Relaxed structures: Na2RaAs2

In Na2RaAs2, one As atom in 18 was replaced by Si, P or Sn. All runs used one cell of 45 atoms, in which the atoms and the lattice relaxed.

Na2RaAs2 (I4/mmm), relaxed in r2SCAN:
{"group": "I4/mmm", "cell": {"a": 4.797, "c": 12.214}, "sites": [["As", "4e", 0, 0, 0.3961], ["Na", "4d", 0, 0.5, 0.25], ["Ra", "2a", 0, 0, 0]]}

Na2RaAs2 (I4/mmm), relaxed in PBEsol:
{"group": "I4/mmm", "cell": {"a": 4.735, "c": 12.308}, "sites": [["As", "4e", 0, 0, 0.3974], ["Na", "4d", 0, 0.5, 0.25], ["Ra", "2a", 0, 0, 0]]}

Si substituting for As in Na2RaAs2 (I4/mmm), 1 in 18, relaxed in r2SCAN:
{"group": "I4mm", "cell": {"a": 14.398, "c": 12.258}, "sites": [["As", "2a", 0, 0, 0.0679], ["As", "8c", 0.166, 0.166, 0.564], ["As", "8c", 0.1668, 0.1668, 0.7718], ["As", "8d", 0, 0.3336, 0.0627], ["As", "8d", 0, 0.3341, 0.2689], ["Na", "4b", 0, 0.5, 0.4164], ["Na", "8d", 0, 0.1657, 0.9171], ["Na", "8d", 0, 0.1659, 0.416], ["Na", "16e", 0.1662, 0.3328, 0.4167], ["Ra", "2a", 0, 0, 0.6662], ["Ra", "8c", 0.169, 0.169, 0.1659], ["Ra", "8d", 0, 0.3317, 0.6671], ["Si", "2a", 0, 0, 0.2652]]}

Si substituting for As in Na2RaAs2 (I4/mmm), 1 in 18, relaxed in PBEsol:
{"group": "I4mm", "cell": {"a": 14.202, "c": 12.359}, "sites": [["As", "2a", 0, 0, 0.0712], ["As", "8c", 0.1659, 0.1659, 0.5652], ["As", "8c", 0.1666, 0.1666, 0.7709], ["As", "8d", 0, 0.3336, 0.0637], ["As", "8d", 0, 0.3336, 0.2673], ["Na", "4b", 0, 0.5, 0.4161], ["Na", "8d", 0, 0.1658, 0.9173], ["Na", "8d", 0, 0.1659, 0.416], ["Na", "16e", 0.1661, 0.3327, 0.4166], ["Ra", "2a", 0, 0, 0.6664], ["Ra", "8c", 0.1702, 0.1702, 0.1658], ["Ra", "8d", 0, 0.3311, 0.667], ["Si", "2a", 0, 0, 0.2645]]}

P substituting for As in Na2RaAs2 (I4/mmm), 1 in 18, relaxed in r2SCAN:
{"group": "I4mm", "cell": {"a": 14.377, "c": 12.182}, "sites": [["As", "2a", 0, 0, 0.068], ["As", "8c", 0.1665, 0.1665, 0.7707], ["As", "8c", 0.1665, 0.1665, 0.5623], ["As", "8d", 0, 0.3328, 0.271], ["As", "8d", 0, 0.3332, 0.0628], ["Na", "4b", 0, 0.5, 0.4166], ["Na", "8d", 0, 0.1642, 0.4144], ["Na", "8d", 0, 0.1662, 0.9175], ["Na", "16e", 0.1667, 0.3333, 0.4169], ["P", "2a", 0, 0, 0.2674], ["Ra", "2a", 0, 0, 0.6664], ["Ra", "8c", 0.1661, 0.1661, 0.1675], ["Ra", "8d", 0, 0.3329, 0.6663]]}

P substituting for As in Na2RaAs2 (I4/mmm), 1 in 18, relaxed in PBEsol:
{"group": "I4mm", "cell": {"a": 14.188, "c": 12.273}, "sites": [["As", "2a", 0, 0, 0.0694], ["As", "8c", 0.1665, 0.1665, 0.5635], ["As", "8c", 0.1665, 0.1665, 0.7694], ["As", "8d", 0, 0.3329, 0.2698], ["As", "8d", 0, 0.3331, 0.0641], ["Na", "4b", 0, 0.5, 0.4167], ["Na", "8d", 0, 0.1642, 0.4143], ["Na", "8d", 0, 0.1662, 0.9175], ["Na", "16e", 0.1667, 0.3333, 0.4169], ["P", "2a", 0, 0, 0.2661], ["Ra", "2a", 0, 0, 0.6663], ["Ra", "8c", 0.166, 0.166, 0.1676], ["Ra", "8d", 0, 0.3329, 0.6664]]}

Sn substituting for As in Na2RaAs2 (I4/mmm), 1 in 18, relaxed in r2SCAN:
{"group": "I4mm", "cell": {"a": 14.44, "c": 12.332}, "sites": [["As", "2a", 0, 0, 0.0566], ["As", "8c", 0.1663, 0.1663, 0.5653], ["As", "8c", 0.1671, 0.1671, 0.7717], ["As", "8d", 0, 0.3343, 0.0624], ["As", "8d", 0, 0.3352, 0.2677], ["Na", "4b", 0, 0.5, 0.4164], ["Na", "8d", 0, 0.1663, 0.9156], ["Na", "8d", 0, 0.1717, 0.4216], ["Na", "16e", 0.1662, 0.3327, 0.416], ["Ra", "2a", 0, 0, 0.6666], ["Ra", "8c", 0.1705, 0.1705, 0.1634], ["Ra", "8d", 0, 0.3325, 0.6681], ["Sn", "2a", 0, 0, 0.2732]]}

Sn substituting for As in Na2RaAs2 (I4/mmm), 1 in 18, relaxed in PBEsol:
{"group": "I4mm", "cell": {"a": 14.243, "c": 12.427}, "sites": [["As", "2a", 0, 0, 0.0595], ["As", "8c", 0.1662, 0.1662, 0.5664], ["As", "8c", 0.1669, 0.1669, 0.7706], ["As", "8d", 0, 0.3344, 0.0634], ["As", "8d", 0, 0.3344, 0.2661], ["Na", "4b", 0, 0.5, 0.4161], ["Na", "8d", 0, 0.1666, 0.9157], ["Na", "8d", 0, 0.1717, 0.4219], ["Na", "16e", 0.1662, 0.3328, 0.4159], ["Ra", "2a", 0, 0, 0.6672], ["Ra", "8c", 0.1714, 0.1714, 0.1634], ["Ra", "8d", 0, 0.3322, 0.6678], ["Sn", "2a", 0, 0, 0.2722]]}
